Relaxed structures from a DFT study of Sn on Al's site in GaAlAs2 (P-4m2)

They can include metastable forms and reference structures, such as a clean host or a free molecule. Learned potentials proposed many of the starting structures, and made any amorphous part.

A periodic cell (Al11As24Ga12Sn, charge +1), relaxed in r2SCAN:
48
Lattice="-4.0142 -8.0284 -5.6691 4.0142 -8.0284 5.6691 -8.0284 4.0142 5.6691" pbc="T T T"
Al -6.063 -6.027 -2.817
As -2.023 -12.044 -1.431
As -6.027 -8.032 -1.422
As -6.016 -4.013 -1.437
As -2.009 -8.131 -1.327
As -2.004 -3.911 -1.332
Ga -4.062 -8.031 0.041
Ga -8.029 -4.059 -0.032
Ga -4.057 -4.013 0.037
As -0.116 -14.052 1.325
As -7.909 -2.004 1.328
As -4.018 -10.047 1.432
As -0.007 -10.043 1.427
As -8.024 -6.026 1.425
As -4.015 -6.02 1.435
As 0.006 -6.021 1.439
As -4.006 -1.996 1.428
As -0.004 -1.998 1.429
Al -6.026 -10.037 2.831
Al -2.013 -10.03 2.836
Al -10.034 -6.047 2.816
Al -6.022 -6.017 2.838
Al -2.004 -6.014 2.84
Sn -10.035 -2.008 2.826
Al -2.006 -2.01 2.844
Al -5.983 -2.004 2.869
As -6.022 -12.045 4.231
As -6.024 -8.028 4.232
As -1.996 -8.023 4.233
As 1.989 -8.026 4.237
As -6.013 -4.018 4.249
As -2.012 -4.013 4.245
As -6.017 0.011 4.247
Ga -8.034 -7.987 5.628
Ga -4.011 -7.981 5.629
Ga -0.005 -8.025 5.673
Ga -7.982 -4.008 5.704
Ga -4.008 -4.009 5.675
Ga -0.01 -4.008 5.665
Ga -7.98 -0.004 5.708
Ga -4.015 -0.002 5.674
As -4.013 -6.018 7.089
As -0.012 -6.016 7.079
As -4.014 -2.006 7.09
Al -6.021 -5.993 8.481
Al -2.008 -6.022 8.497
Al -6.01 -2.006 8.506
Ga -4.02 -4.056 11.293

A periodic cell (Al11As24Ga12Sn, charge -1), relaxed in r2SCAN:
48
Lattice="-4.0142 -8.0284 -5.6691 4.0142 -8.0284 5.6691 -8.0284 4.0142 5.6691" pbc="T T T"
Al -5.925 -6.046 -2.912
Al -2.026 -10.097 -2.824
As -6.031 -4.058 -1.478
As -2.006 -12.078 -1.415
As -6.067 -8.018 -1.432
As -2.092 -8.261 -1.28
As -2.095 -3.802 -1.305
Ga -8.066 -4.062 -0.143
Ga -4.109 -8.055 0.046
Ga -0.024 -8.1 0.037
Ga -4.108 -3.968 0.044
Ga -0.03 -3.935 0.017
Ga -0.018 -15.993 0.057
Ga -0.006 -12.13 0.066
As -7.881 -1.992 1.089
As -8.076 -5.994 1.391
As -4.042 -6.013 1.417
As -0.022 -6.01 1.368
As 0.191 -14.07 1.524
As -4.056 -10.061 1.451
As -0.003 -10.081 1.453
As -4.05 -1.976 1.47
As -0.009 -1.974 1.463
Al -6.074 -10.046 2.826
Al -2.022 -10.042 2.84
Al 2.002 -9.982 2.829
Al -6.068 -6.016 2.802
Al -1.998 -5.991 2.794
Al 1.968 -6.022 2.82
Al -6.115 -1.984 2.819
Al -2.022 -1.999 2.846
Sn -9.095 -2.017 3.436
As -6.101 -12.065 4.197
As -6.082 -8.016 4.198
As -1.979 -7.991 4.179
As 2.006 -8.001 4.245
As -6.073 -4.024 4.214
As -2.027 -4.011 4.236
As -6.069 0.043 4.222
Ga -4.025 -7.969 5.518
Ga -4.058 -4.022 5.635
Ga -4.064 0.021 5.647
Ga -0.006 -8.028 5.661
Ga -0.012 -4.023 5.658
As -4.039 -6.036 7.046
As 0.021 -6.024 7.082
As -4.057 -2.007 7.052
Al -2.02 -6.018 8.454

A periodic cell (Al11As24Ga12Sn, atomic moments summing to 0.5 μB), relaxed in r2SCAN:
48
Lattice="-4.0142 -8.0284 -5.6691 4.0142 -8.0284 5.6691 -8.0284 4.0142 5.6691" pbc="T T T"
Al -2.005 -10.099 -2.829
Al -6.034 -6.04 -2.839
As -2.021 -12.077 -1.43
As -6.024 -8.032 -1.415
As -6.004 -4.035 -1.443
As -2.03 -8.254 -1.286
As -2.024 -3.806 -1.298
Ga 0.018 -8.06 0.045
Ga -8.022 -4.061 -0.047
Ga -4.052 -3.983 0.048
Ga 0.019 -3.979 0.042
Ga -4.059 -8.062 0.059
As -0.084 -14.058 1.334
As -7.872 -2.01 1.266
As -0.003 -10.064 1.444
As -8.033 -6.03 1.419
As -4.011 -6.019 1.424
As 0.01 -6.016 1.404
As -4.034 -10.061 1.459
As -4.002 -1.988 1.454
As 0.012 -1.988 1.451
Al -6.042 -10.05 2.849
Al -2.013 -10.037 2.85
Al 1.996 -9.987 2.833
Al -6.024 -6.018 2.829
Al -1.987 -6.005 2.821
Al -6 -2.001 2.849
Sn -9.978 -2.018 2.904
Al -1.992 -2.009 2.855
As -6.039 -12.064 4.238
As -6.032 -8.027 4.231
As -1.989 -8.01 4.22
As 1.994 -8.013 4.237
As -6.035 -4.016 4.245
As -2.005 -4.015 4.248
As -6.039 0.007 4.247
Ga -8.04 -8.013 5.645
Ga -4.004 -7.991 5.614
Ga 0 -8.031 5.674
Ga -4.017 -4.015 5.665
Ga -0.001 -4.017 5.677
Ga -4.024 -0.005 5.665
As -4.032 -6.023 7.081
As -0.015 -6.029 7.091
As -4.018 -2.011 7.081
Al -2.025 -6.03 8.492
Al -6.016 -2.015 8.504
Ga -4.029 -4.042 11.314

A periodic cell (Al11As24Ga12Sn, charge -1), relaxed in r2SCAN:
48
Lattice="-4.0142 -8.0284 -5.6691 4.0142 -8.0284 5.6691 -8.0284 4.0142 5.6691" pbc="T T T"
Al -5.974 -6.035 -2.864
Sn -3.062 -6.016 -2.118
As -2.009 -12.052 -1.501
As -5.987 -8.071 -1.447
As -5.998 -4.017 -1.429
As -1.925 -8.237 -1.339
As -1.939 -3.79 -1.32
Ga -3.991 -8.137 0.025
Ga -7.995 -3.942 0.034
Ga -4.004 -3.933 0.041
As -0.125 -14.054 1.137
As -4.013 -10.121 1.44
As 0.025 -10.095 1.399
As -7.986 -6.04 1.364
As -3.97 -6.043 1.371
As 0.022 -6.044 1.396
As 0.015 -1.98 1.418
As -8.189 -2.016 1.515
As -4.043 -1.959 1.465
Al -6.024 -10.083 2.83
Al -1.984 -10.068 2.822
Al -9.993 -6.055 2.763
Al -1.99 -6.055 2.814
Al -5.979 -6.041 2.789
Al -6.113 -2.003 2.782
Al -2.003 -2.021 2.819
As -5.983 -12.093 4.217
As -1.989 -8.061 4.218
As -5.963 -8.042 4.183
As 1.995 -8.04 4.174
As -5.988 -4.027 4.196
As -1.974 -4.034 4.204
As -6.013 -0.015 4.224
Ga -8.001 -7.996 5.526
Ga 0.016 -8.038 5.646
Ga 0.026 -4.058 5.643
Ga -3.983 -4.029 5.619
Ga -3.986 -0.024 5.621
Ga -3.979 -8.131 5.693
Ga -7.941 -4.062 5.682
Ga -7.964 0.018 5.7
As -3.98 -6.039 7.026
As 0.021 -6.048 7.071
As -3.995 -2.03 7.056
Al -5.981 -5.997 8.427
Al -1.993 -6.046 8.465
Al -6 -2.02 8.469
Ga -4.009 -4.078 11.221

A periodic cell (Al11As24Ga12Sn, charge -1), relaxed in r2SCAN:
48
Lattice="-4.0142 -8.0284 -5.6691 4.0142 -8.0284 5.6691 -8.0284 4.0142 5.6691" pbc="T T T"
Al -5.901 -6.084 -2.87
Al -2.025 -10.086 -2.768
As -5.99 -4.106 -1.482
As -2.022 -12.083 -1.384
As -6.032 -8.035 -1.395
As -2.104 -8.189 -1.284
As -2.076 -3.879 -1.338
Ga -8.043 -4.122 -0.11
Ga -0.004 -12.06 0.041
Ga -0.049 -8.076 0.038
Ga -12.029 -4.027 0.001
Ga -4.069 -3.97 0.043
Ga -0.031 -3.951 -0.008
Ga -4.024 -12.051 0.052
Ga -4.078 -8.059 0.098
As -7.365 -1.994 0.759
As 0.137 -14.085 1.412
As -8.086 -6.035 1.42
As -4.022 -5.997 1.441
As 0.015 -5.989 1.36
As -4.044 -10.057 1.506
As -0.028 -10.055 1.479
As -3.96 -1.979 1.476
As 0.023 -1.998 1.459
Al -6.068 -10.044 2.849
Al -6.058 -6.006 2.805
Al 1.987 -6.018 2.832
Al -1.96 -5.949 2.787
Sn -9.523 -2.043 2.836
Al -6.033 -1.993 2.783
Al -2.036 -10.035 2.931
Al 1.983 -9.992 2.872
Al -1.967 -2.001 2.871
As -6.061 -12.083 4.197
As -6.073 -8.005 4.211
As -1.973 -7.927 4.181
As -6.102 -4 4.216
As -6.076 0.012 4.207
As 2.005 -7.999 4.263
As -2.01 -4 4.271
Ga -4.031 -7.907 5.561
Ga -4.072 -3.991 5.638
Ga -4.065 0.002 5.647
Ga -0.012 -8.023 5.678
As -4.062 -5.988 7.074
As 0.038 -6.04 7.113
As -4.045 -2 7.068
Al -2.018 -6.033 8.451

A periodic cell (Al23As48Ga24Sn, atomic moments summing to 0.6 μB), relaxed in r2SCAN:
96
Lattice="8.0284 0 -11.3381 4.0142 12.0426 -5.6691 8.0284 4.0142 11.3381" pbc="T T T"
Al 10.034 10.029 -14.172
As 10.032 8.031 -12.757
As 10.03 12.037 -12.755
As 14.053 11.924 -12.654
Ga 12.037 8.03 -11.345
Ga 11.996 12.023 -11.296
As 7.908 2.02 -10.004
As 8.022 6.034 -9.913
As 12.049 6.03 -9.912
As 8.029 10.039 -9.91
As 12.043 10.018 -9.892
As 16.062 14.044 -9.897
Sn 10.038 2.001 -8.507
Al 6.018 6.023 -8.501
Al 10.035 6.061 -8.53
Al 6.023 10.027 -8.506
Al 10.033 10.03 -8.5
Al 14.054 10.03 -8.487
Al 14.054 14.046 -8.489
As 6.013 4.019 -7.084
As 6.018 8.029 -7.088
As 10.039 8.037 -7.081
As 14.052 8.025 -7.08
As 6.02 12.041 -7.096
As 10.047 12.045 -7.097
As 14.052 12.042 -7.082
As 10.037 4.133 -6.999
Ga 4.008 4.013 -5.66
Ga 8.025 8.023 -5.679
Ga 12.048 8.026 -5.664
Ga 8.035 11.994 -5.707
Ga 12.045 12.04 -5.667
Ga 16.059 12.038 -5.668
Ga 7.985 4.014 -5.634
Ga 12.088 4.009 -5.633
As 4.018 2.008 -4.24
As 8.031 2.004 -4.23
As 4.019 6.024 -4.238
As 8.033 6.037 -4.234
As 12.05 6.028 -4.231
As 4.014 10.031 -4.241
As 8.035 10.03 -4.241
As 12.043 10.04 -4.244
As 16.057 10.038 -4.243
As 12.062 14.052 -4.242
As 16.064 14.051 -4.244
Al 6.026 9.988 -2.853
Al 2.012 2.005 -2.838
Al 6.018 2.007 -2.834
Al 6.027 6.022 -2.837
Al 10.041 6.02 -2.826
Al 14.061 6.023 -2.831
Al 10.043 10.028 -2.832
Al 14.048 10.044 -2.843
Al 10.086 14.048 -2.805
Al 14.065 14.048 -2.831
As 2.009 4.021 -1.433
As 6.041 4.019 -1.429
As 10.038 4.016 -1.415
As 14.041 4.013 -1.427
As 6.025 8.02 -1.41
As 10.033 8.03 -1.417
As 14.034 8.04 -1.434
As 10.045 12.035 -1.414
As 14.048 12.045 -1.421
Ga 8.036 4.015 0.007
Ga 12.043 4.011 0.003
Ga 4.023 4.06 -0.042
Ga 8.033 8.022 0.007
Ga 12.038 8.033 0
Ga 16.049 8.079 -0.043
Ga 8.078 12.021 0.047
Ga 12.052 12.04 0.008
Ga 16.051 12.051 -0.005
Ga 16.049 16.053 0.005
As 4.142 2.015 1.333
As 8.031 6.022 1.433
As 12.027 6.026 1.421
As 12.044 10.037 1.429
As 12.046 14.053 1.43
As 8.04 10.018 1.453
Al 6.026 6.024 2.839
Al 10.032 6.02 2.843
Al 10.044 14.042 2.839
Al 14.002 6.021 2.86
Al 10.049 10.029 2.852
As 6.034 4.021 4.256
As 10.038 4.014 4.251
As 10.037 8.027 4.258
As 10.037 12.044 4.255
Ga 12.034 16.013 5.636
Ga 8.041 4.013 5.678
Ga 8.031 8.025 5.674
Ga 12.04 12.033 5.667
As 8.035 6.024 7.1
Al 10.036 10.044 8.497

A periodic cell (Al23As48Ga24Sn, charge +1), relaxed in r2SCAN:
96
Lattice="8.0284 0 -11.3381 4.0142 12.0426 -5.6691 8.0284 4.0142 11.3381" pbc="T T T"
As 10.035 8.03 -12.762
As 10.022 12.033 -12.76
As 14.047 11.93 -12.668
Ga 12.041 8.037 -11.35
Ga 11.99 12.034 -11.302
As 7.914 2.006 -10.007
As 8.023 6.033 -9.922
As 12.048 6.032 -9.922
As 8.029 10.034 -9.918
As 12.042 10.024 -9.905
As 16.059 14.044 -9.905
Sn 10.039 2.003 -8.508
Al 10.035 6.061 -8.532
Al 10.032 10.036 -8.506
Al 14.055 10.033 -8.5
Al 14.05 14.049 -8.494
As 6.012 4.021 -7.091
As 6.021 8.028 -7.093
As 10.04 8.037 -7.09
As 14.049 8.028 -7.088
As 6.021 12.037 -7.11
As 10.045 12.041 -7.096
As 14.053 12.039 -7.093
As 10.037 4.122 -7.006
Ga 8.027 8.023 -5.681
Ga 12.047 8.03 -5.667
Ga 8.028 12 -5.707
Ga 12.05 12.046 -5.671
Ga 16.057 12.04 -5.669
Ga 7.983 4.017 -5.637
Ga 12.09 4.014 -5.632
As 4.016 2.006 -4.25
As 4.015 6.021 -4.251
As 4.012 10.022 -4.253
As 8.036 10.026 -4.253
As 12.043 10.041 -4.253
As 16.055 10.035 -4.252
As 16.063 14.05 -4.252
As 8.025 2.006 -4.236
As 8.027 6.031 -4.239
As 12.053 6.028 -4.237
As 12.053 14.049 -4.247
Al 6.023 9.998 -2.863
Al 6.012 2.007 -2.832
Al 6.017 6.022 -2.837
Al 10.039 6.024 -2.832
Al 14.062 6.027 -2.83
Al 10.042 10.029 -2.837
Al 14.049 10.044 -2.844
Al 18.062 10.046 -2.847
Al 18.062 14.044 -2.839
Al 10.08 14.051 -2.802
Al 14.061 14.05 -2.837
As 2.007 4.021 -1.441
As 6.032 4.017 -1.428
As 10.037 4.018 -1.424
As 14.042 4.011 -1.432
As 6.024 8.022 -1.421
As 10.033 8.03 -1.419
As 14.041 8.04 -1.43
As 10.052 12.033 -1.419
As 14.05 12.044 -1.428
Ga 8.033 4.014 0.002
Ga 12.041 4.014 0
Ga 4.015 4.06 -0.038
Ga 8.03 8.023 0.003
Ga 12.039 8.033 0
Ga 16.056 8.077 -0.038
Ga 8.078 12.034 0.032
Ga 12.058 12.039 0.007
Ga 16.052 12.053 -0.01
As 4.135 2.009 1.332
As 8.027 6.017 1.421
As 12.031 6.022 1.418
As 8.038 10.025 1.431
As 12.044 10.032 1.423
As 12.043 14.049 1.418
Al 6.025 6.029 2.834
Al 10.03 6.022 2.836
Al 10.044 10.031 2.842
Al 14.047 10.04 2.832
Al 10.044 14.041 2.836
Al 14.049 14.04 2.823
Al 14.006 6.02 2.859
As 10.037 4.014 4.241
As 10.034 8.026 4.249
As 10.032 12.039 4.246
As 6.035 4.026 4.252
Ga 12.042 16.007 5.631
Ga 8.043 4.016 5.675
Ga 12.029 4.011 5.672
Ga 8.028 8.029 5.669
Ga 12.032 8.028 5.672
Ga 12.038 12.031 5.659
As 8.031 6.023 7.09
Al 10.038 6.022 8.493

A periodic cell (Al23As48Ga24Sn, charge -1), relaxed in r2SCAN:
96
Lattice="8.0284 0 -11.3381 4.0142 12.0426 -5.6691 8.0284 4.0142 11.3381" pbc="T T T"
Al 10.046 10.037 -14.176
As 10.031 8.028 -12.768
As 10.021 12.057 -12.782
As 13.983 11.825 -12.65
Ga 12.043 8.021 -11.353
Ga 8.026 0.099 -11.269
Ga 8.031 3.912 -11.255
Ga 11.975 12.007 -11.308
As 8.021 6.01 -9.937
As 12.042 6.011 -9.937
As 8.017 10.031 -9.924
As 12.032 10.001 -9.901
As 16.05 14.05 -9.936
As 8.249 1.999 -9.76
Al 6.117 2.005 -8.577
Al 6.032 6.019 -8.502
Al 10.02 6.083 -8.537
Al 10.033 10.026 -8.517
Al 14.042 10.027 -8.491
As 6.008 3.997 -7.112
As 6.019 8.032 -7.098
As 14.032 8.02 -7.089
As 10.04 8.056 -7.089
As 5.973 12.029 -7.119
As 10.072 12.027 -7.137
As 14.039 12.049 -7.1
As 9.973 4.23 -6.981
Ga 8.025 11.99 -5.795
Ga 4.023 4.006 -5.668
Ga 8.029 8.044 -5.68
Ga 12.037 8.039 -5.652
Ga 16.047 12.047 -5.683
Ga 12.042 12.058 -5.659
Ga 7.961 4.049 -5.64
Ga 12.035 4.091 -5.618
As 8.031 2.008 -4.265
As 4.008 6.026 -4.259
As 4.005 10.046 -4.272
As 16.046 10.038 -4.266
As 8.025 10.054 -4.262
As 16.07 14.055 -4.259
As 4.016 1.998 -4.249
As 8.024 6.059 -4.235
As 12.064 6.074 -4.181
As 12.043 10.047 -4.242
As 12.037 14.049 -4.219
Al 6.03 2.005 -2.85
Al 6.025 6.025 -2.853
Al 6.003 9.971 -2.867
Al 18.049 10.039 -2.853
Al 14.062 14.048 -2.851
Al 2.008 2.009 -2.837
Al 10.04 2.012 -2.847
Al 10.03 6.033 -2.817
Al 14.068 6.041 -2.791
Al 10.031 10.033 -2.837
Al 14.053 10.034 -2.828
As 6.059 4.028 -1.468
As 1.96 4.029 -1.445
As 10.032 4.014 -1.424
As 14.069 4.013 -1.413
As 6.026 7.996 -1.425
As 10.028 8.035 -1.409
As 14.079 8.045 -1.393
As 10.016 12.028 -1.425
As 14.046 12.048 -1.428
Ga 4.014 4.069 -0.126
Ga 8.031 3.996 0.008
Ga 12.052 4.026 -0.012
Ga 8.025 8.017 0.012
Ga 12.052 8.018 0
Ga 8.025 11.969 0.045
Ga 12.028 12.023 -0.016
Ga 16.049 12.033 -0.006
Ga 16.055 16.051 -0.012
As 4.154 2.008 1.12
As 8.036 6.008 1.423
As 12.062 6.018 1.43
As 12.049 10.025 1.425
As 12.024 14.046 1.389
As 8.049 9.983 1.485
Al 5.948 2.008 2.826
Al 6.021 6.018 2.826
Al 10.05 6.012 2.834
Al 14.023 14.045 2.812
Al 10.027 14.059 2.824
Al 10.059 10.014 2.862
Sn 3.004 2.007 3.475
As 5.997 4.028 4.247
As 10.034 4.005 4.244
As 10.028 12.046 4.237
As 10.04 8.009 4.265
Ga 8.013 4.027 5.649
Ga 8.017 8.017 5.666
Ga 12.033 12.053 5.658
As 8.023 6.019 7.097

A periodic cell (Al11As24Ga12Sn, charge +1), relaxed in HSE06:
48
Lattice="-4.0142 -8.0284 -5.6691 4.0142 -8.0284 5.6691 -8.0284 4.0142 5.6691" pbc="T T T"
Al -6.063 -6.027 -2.817
As -2.023 -12.044 -1.431
As -6.027 -8.032 -1.422
As -6.016 -4.013 -1.437
As -2.009 -8.131 -1.327
As -2.004 -3.911 -1.332
Ga -4.062 -8.031 0.041
Ga -8.029 -4.059 -0.032
Ga -4.057 -4.013 0.037
As -0.116 -14.052 1.325
As -7.909 -2.004 1.328
As -4.018 -10.047 1.432
As -0.007 -10.043 1.427
As -8.024 -6.026 1.425
As -4.015 -6.02 1.435
As 0.006 -6.021 1.439
As -4.006 -1.996 1.428
As -0.004 -1.998 1.429
Al -6.026 -10.037 2.831
Al -2.013 -10.03 2.836
Al -10.034 -6.047 2.816
Al -6.022 -6.017 2.838
Al -2.004 -6.014 2.84
Sn -10.035 -2.008 2.826
Al -2.006 -2.01 2.844
Al -5.983 -2.004 2.869
As -6.022 -12.045 4.231
As -6.024 -8.028 4.232
As -1.996 -8.023 4.233
As 1.989 -8.026 4.237
As -6.013 -4.018 4.249
As -2.012 -4.013 4.245
As -6.017 0.011 4.247
Ga -8.034 -7.987 5.628
Ga -4.011 -7.981 5.629
Ga -0.005 -8.025 5.673
Ga -7.982 -4.008 5.704
Ga -4.008 -4.009 5.675
Ga -0.01 -4.008 5.665
Ga -7.98 -0.004 5.708
Ga -4.015 -0.002 5.674
As -4.013 -6.018 7.089
As -0.012 -6.016 7.079
As -4.014 -2.006 7.09
Al -6.021 -5.993 8.481
Al -2.008 -6.022 8.497
Al -6.01 -2.006 8.506
Ga -4.02 -4.056 11.293

A periodic cell (Al11As24Ga12Sn, net moment 1 μB), relaxed in HSE06:
48
Lattice="-4.0142 -8.0284 -5.6691 4.0142 -8.0284 5.6691 -8.0284 4.0142 5.6691" pbc="T T T"
Al -2.005 -10.099 -2.829
Al -6.034 -6.04 -2.839
As -2.021 -12.077 -1.43
As -6.024 -8.032 -1.415
As -6.004 -4.035 -1.443
As -2.03 -8.254 -1.286
As -2.024 -3.806 -1.298
Ga 0.018 -8.06 0.045
Ga -8.022 -4.061 -0.047
Ga -4.052 -3.983 0.048
Ga 0.019 -3.979 0.042
Ga -4.059 -8.062 0.059
As -0.084 -14.058 1.334
As -7.872 -2.01 1.266
As -0.003 -10.064 1.444
As -8.033 -6.03 1.419
As -4.011 -6.019 1.424
As 0.01 -6.016 1.404
As -4.034 -10.061 1.459
As -4.002 -1.988 1.454
As 0.012 -1.988 1.451
Al -6.042 -10.05 2.849
Al -2.013 -10.037 2.85
Al 1.996 -9.987 2.833
Al -6.024 -6.018 2.829
Al -1.987 -6.005 2.821
Al -6 -2.001 2.849
Sn -9.978 -2.018 2.904
Al -1.992 -2.009 2.855
As -6.039 -12.064 4.238
As -6.032 -8.027 4.231
As -1.989 -8.01 4.22
As 1.994 -8.013 4.237
As -6.035 -4.016 4.245
As -2.005 -4.015 4.248
As -6.039 0.007 4.247
Ga -8.04 -8.013 5.645
Ga -4.004 -7.991 5.614
Ga 0 -8.031 5.674
Ga -4.017 -4.015 5.665
Ga -0.001 -4.017 5.677
Ga -4.024 -0.005 5.665
As -4.032 -6.023 7.081
As -0.015 -6.029 7.091
As -4.018 -2.011 7.081
Al -2.025 -6.03 8.492
Al -6.016 -2.015 8.504
Ga -4.029 -4.042 11.314

A periodic cell (Al11As24Ga12Sn, charge -1), relaxed in HSE06:
48
Lattice="-4.0142 -8.0284 -5.6691 4.0142 -8.0284 5.6691 -8.0284 4.0142 5.6691" pbc="T T T"
Al -5.908 -6.048 -2.939
Al -2.028 -10.1 -2.833
As -6.03 -4.072 -1.489
As -2.005 -12.078 -1.418
As -6.063 -8.006 -1.442
As -2.093 -8.259 -1.291
As -2.1 -3.803 -1.311
Ga -8.063 -4.063 -0.143
Ga -4.109 -8.054 0.045
Ga -0.026 -8.11 0.035
Ga -4.113 -3.97 0.044
Ga -0.034 -3.928 0.019
Ga -0.027 -15.969 0.068
Ga -0.017 -12.154 0.074
As -7.894 -1.99 1.1
As -0.011 -10.097 1.446
As -8.07 -5.997 1.389
As -4.038 -6.013 1.419
As -0.021 -6.014 1.352
As -4.056 -10.061 1.453
As -4.047 -1.975 1.467
As -0.012 -1.958 1.458
As 0.235 -14.07 1.554
Al -6.073 -10.05 2.833
Al -2.023 -10.046 2.842
Al 1.992 -9.98 2.824
Al -6.064 -6.013 2.807
Al -1.992 -5.991 2.791
Al 1.963 -6.022 2.816
Al -6.112 -1.984 2.819
Al -2.021 -1.996 2.846
Sn -9.075 -2.015 3.464
As -6.11 -12.068 4.208
As -6.099 -8.016 4.2
As -1.981 -7.991 4.179
As 2.007 -8 4.243
As -6.072 -4.018 4.218
As -2.028 -4.011 4.237
As -6.077 0.04 4.222
Ga -4.034 -7.968 5.512
Ga -4.054 -4.018 5.641
Ga -4.062 0.019 5.639
Ga -0.006 -8.026 5.661
Ga -0.01 -4.021 5.658
As -4.042 -6.038 7.048
As 0.019 -6.022 7.084
As -4.054 -2.002 7.057
Al -2.023 -6.018 8.456

A periodic cell (Al11As24Ga12Sn, charge +1), relaxed in DD-RSH-CAM:
48
Lattice="-4.0142 -8.0284 -5.6691 4.0142 -8.0284 5.6691 -8.0284 4.0142 5.6691" pbc="T T T"
Al -6.061 -6.027 -2.817
As -2.026 -12.044 -1.439
As -6.03 -8.033 -1.431
As -6.014 -4.014 -1.444
As -2.007 -8.132 -1.334
As -2.006 -3.911 -1.34
Ga -8.028 -8.033 0.009
Ga -4.063 -8.028 0.039
Ga -8.03 -4.056 -0.034
Ga -4.057 -4.015 0.041
As -0.116 -14.049 1.329
As -7.909 -2.005 1.338
As -4.018 -10.044 1.436
As -0.007 -10.044 1.437
As -8.024 -6.023 1.428
As -4.015 -6.022 1.445
As 0.006 -6.018 1.443
As -4.006 -1.993 1.432
As -0.004 -2.001 1.439
Al -6.024 -10.036 2.831
Al -2.015 -10.03 2.836
Al -10.032 -6.047 2.816
Al -6.024 -6.017 2.838
Al -2.002 -6.013 2.839
Sn -10.037 -2.009 2.826
Al -2.008 -2.011 2.844
Al -5.981 -2.004 2.869
As -6.024 -12.045 4.223
As -6.021 -8.029 4.225
As -1.998 -8.024 4.225
As 1.992 -8.026 4.23
As -6.015 -4.018 4.241
As -2.009 -4.014 4.238
As -6.014 0.011 4.24
Ga -8.034 -7.984 5.626
Ga -4.01 -7.984 5.632
Ga -0.006 -8.022 5.67
Ga -7.981 -4.01 5.707
Ga -4.009 -4.006 5.672
Ga -0.01 -4.011 5.669
Ga -7.98 -0.001 5.706
As -4.013 -6.015 7.093
As -0.012 -6.018 7.089
As -4.013 -2.008 7.1
Al -6.019 -5.993 8.481
Al -2.01 -6.023 8.497
Al -6.011 -2.006 8.506
Ga -4.019 -4.059 11.297

A periodic cell (Al11As24Ga12Sn, net moment 1 μB), relaxed in DD-RSH-CAM:
48
Lattice="-4.0142 -8.0284 -5.6691 4.0142 -8.0284 5.6691 -8.0284 4.0142 5.6691" pbc="T T T"
Al -2.012 -10.097 -2.832
Al -6.029 -6.041 -2.839
As -2.015 -12.072 -1.429
As -6.026 -8.031 -1.423
As -6.012 -4.037 -1.447
As -2.034 -8.242 -1.304
As -2.022 -3.815 -1.315
Ga -4.017 -12.04 0.006
Ga 0.015 -8.054 0.035
Ga -8.027 -4.055 -0.042
Ga -4.053 -3.987 0.042
Ga 0.017 -3.986 0.041
Ga -4.062 -8.064 0.055
As -7.883 -2.006 1.288
As -0.061 -14.064 1.356
As -0.01 -10.056 1.443
As -8.038 -6.028 1.426
As -4.008 -6.02 1.424
As 0.013 -6.02 1.414
As -4.027 -10.06 1.469
As -4.005 -1.995 1.462
As 0.003 -1.989 1.453
Al -6.04 -10.051 2.846
Al 1.992 -9.987 2.827
Al -6.023 -6.024 2.822
Al -1.988 -6.006 2.82
Al -2.011 -10.034 2.857
Sn -9.965 -2.017 2.918
Al -6.001 -2 2.859
Al -1.996 -2.012 2.859
As -6.035 -12.063 4.23
As -6.034 -8.029 4.221
As -1.988 -8.005 4.222
As 1.996 -8.013 4.231
As -6.035 -4.026 4.232
As -2.011 -4.021 4.245
As -6.043 0.015 4.24
Ga -4.01 -7.995 5.614
Ga -8.033 -8.017 5.652
Ga 0.003 -8.035 5.676
Ga -4.022 -4.015 5.665
Ga -4.026 -0.004 5.666
As -4.033 -6.027 7.085
As -0.01 -6.024 7.092
As -4.016 -2.01 7.085
Al -2.023 -6.026 8.487
Al -6.011 -2.01 8.506
Ga -4.023 -4.043 11.314

A periodic cell (Al11As24Ga12Sn, charge -1), relaxed in DD-RSH-CAM:
48
Lattice="-4.0142 -8.0284 -5.6691 4.0142 -8.0284 5.6691 -8.0284 4.0142 5.6691" pbc="T T T"
Al -5.903 -6.048 -2.94
Al -2.028 -10.104 -2.834
As -6.032 -4.073 -1.494
As -2.001 -12.08 -1.42
As -6.064 -8.006 -1.449
As -2.096 -8.265 -1.295
As -2.103 -3.798 -1.317
Ga -8.066 -4.067 -0.144
Ga -4.113 -8.053 0.045
Ga -0.027 -8.107 0.032
Ga -4.117 -3.97 0.045
Ga -0.036 -3.93 0.016
Ga -0.025 -15.969 0.073
Ga -0.014 -12.155 0.079
As -7.886 -1.99 1.101
As -8.071 -5.999 1.395
As -4.037 -6.013 1.425
As -0.021 -6.014 1.356
As -4.055 -10.061 1.459
As -0.012 -10.094 1.451
As -4.045 -1.976 1.474
As -0.012 -1.962 1.463
As 0.247 -14.07 1.568
Al -6.074 -10.05 2.834
Al -2.024 -10.046 2.844
Al 1.992 -9.975 2.823
Al -6.064 -6.014 2.806
Al -1.99 -5.991 2.792
Al 1.964 -6.021 2.816
Al -6.11 -1.984 2.818
Al -2.02 -1.997 2.847
Sn -9.087 -2.015 3.456
As -6.113 -12.069 4.202
As -6.101 -8.016 4.195
As -1.98 -7.99 4.176
As 2.009 -7.998 4.24
As -6.074 -4.017 4.21
As -2.027 -4.012 4.232
As -6.08 0.041 4.214
Ga -4.036 -7.964 5.512
Ga -4.056 -4.017 5.639
Ga -4.064 0.018 5.637
Ga -0.005 -8.027 5.662
Ga -0.009 -4.02 5.658
As -4.042 -6.036 7.054
As 0.023 -6.022 7.089
As -4.054 -2.002 7.061
Al -2.021 -6.017 8.454
